Relaxed structures: Im-3m Fe(100) on Fm-3m CaS(100)

2 cells of Fe(100) on 1 of CaS(100), with [011] along [011]; the film is strained by −0.4% and −0.4% in the plane and +0.5% along its normal. The learned potential PET-MAD placed the film on the substrate, for up to three pairs of terminations. DFT then relaxed up to 6 Å on each side of the interface, with the rest of the substrate held and the rest of the film rigid, and the same atoms of each slab alone.

The interface (Ca7Fe18S7), relaxed in r2SCAN+rVV10:
32
Lattice="4.0193 0 0 0 4.0193 0 0 0 44.8" pbc="T T F"
S 2.013 2.008 7.093
Ca 0.003 4.017 7.175
Ca 2.012 2.009 9.933
S 0.001 4.019 9.968
Ca 0 0 12.791
S 2.01 2.01 12.791
S 0 0 15.633
Ca 2.01 2.01 15.633
Ca 0 0 18.475
S 2.01 2.01 18.475
S 4.018 0.002 21.31
Ca 2.009 2.012 21.322
Ca 4.017 0.003 24.122
S 2.009 2.013 24.207
Fe 0 2.005 26.873
Fe 2.014 4.012 26.874
Fe 4.014 4.012 28.215
Fe 2.003 2.001 28.273
Fe 4.01 2.001 29.7
Fe 2.002 4.01 29.7
Fe 2.001 2.001 31.14
Fe 4.011 4.011 31.143
Fe 4.012 2.001 32.572
Fe 2.002 4.011 32.572
Fe 2.002 2.001 34.007
Fe 4.012 4.011 34.007
Fe 4.012 2.001 35.441
Fe 2.002 4.011 35.441
Fe 2.002 2.001 36.876
Fe 4.012 4.011 36.876
Fe 4.012 2.001 38.31
Fe 2.002 4.011 38.31

The strained slab of Im-3m Fe(100) alone (Fe18), relaxed in r2SCAN+rVV10:
18
Lattice="4.0193 0 0 0 4.0193 0 0 0 25.6" pbc="T T F"
Fe 0.02 1.988 7.082
Fe 2.03 3.998 7.082
Fe 2.03 1.989 8.463
Fe 0.02 3.998 8.463
Fe 0.02 1.989 9.915
Fe 2.03 3.999 9.915
Fe 2.03 1.989 11.367
Fe 0.02 3.998 11.367
Fe 0.02 1.989 12.8
Fe 2.03 3.998 12.8
Fe 2.03 1.989 14.235
Fe 0.02 3.998 14.235
Fe 0.02 1.989 15.669
Fe 2.03 3.998 15.669
Fe 2.03 1.989 17.104
Fe 0.02 3.998 17.104
Fe 0.02 1.989 18.538
Fe 2.03 3.998 18.538
